Computed properties of Ba4HfSnRu2O12 (R-3m)

Ba4HfSnRu2O12 was modelled from Ba4HfRu3O12 (R-3m; itself a constructed crystal) by replacing 33.3% of the Ru by Sn in an ordered pattern.

Method
The geometry is from r2SCAN (VASP, 520 eV cutoff) under symmetry constraints. Values from PBEsol (VASP) follow a separate relaxation.

Computing times, on virtual CPUs of a shared AMD EPYC server
Method | k-points | One run
r2SCAN (VASP) | 6×6×6 | not given
r2SCAN (GPAW) | 6×6×6 | 1.7 h on 8 CPUs
PBEsol (VASP) | 6×6×6 | not given
One run is the wall time to compute the 20-atom cell from scratch, at fixed geometry with those k-points, plus any analysis of its bands, orbitals and charges, which differs between methods.

r2SCAN often misses the gap of magnetic compounds like this one. The spins were started parallel, and another order may lie lower.

Structure
The crystal is trigonal (R-3m). Its primitive cell in extended XYZ format, in Å:
20
Lattice="-2.9249 5.0661 0 2.9249 5.0661 0 -2.9249 -1.6887 -9.7679" pbc="T T T"
O -1.562 0.902 -6.235
O -1.362 7.541 -3.532
O -2.925 3.262 -6.235
O 0 5.182 -3.532
O -1.362 5.968 -6.235
O -1.562 2.475 -3.532
O 1.456 5.914 -1.167
O -4.381 2.529 -8.6
O 0 8.436 -1.167
O -2.925 0.008 -8.6
O -1.456 5.914 -1.167
O -1.469 2.529 -8.6
Sn -2.925 1.689 -4.884
Ru -2.925 1.689 -7.571
Ru 0 6.755 -2.197
Ba 0 3.377 -6.101
Ba -2.925 5.066 -3.667
Ba 0 3.377 -1.403
Ba -2.925 5.066 -8.365
Hf 0 0 0

Properties
Property | Method and value
Formation energy (eV/atom) | r2SCAN gives −2.547, PBEsol gives −2.369
Spin moment per atom (μB) | r2SCAN gives 0.20, PBEsol gives 0.20
Volume per atom (Å³) | r2SCAN gives 14.47, PBEsol gives 14.20

It has no band gap in r2SCAN, and the states at the Fermi level are mainly Ru d. PBEsol+DMFT in the program w2dynamics has no result, as its self-consistent loop didn't settle.

Stability
At 0 K, the machine-learned potential MACE-MPA-0 finds no imaginary vibration in a supercell of 80 atoms. Its r2SCAN energy of mixing from Ba4HfRu3O12 and Ba4HfSn3O12 in the R-3m structure is +43 meV/atom.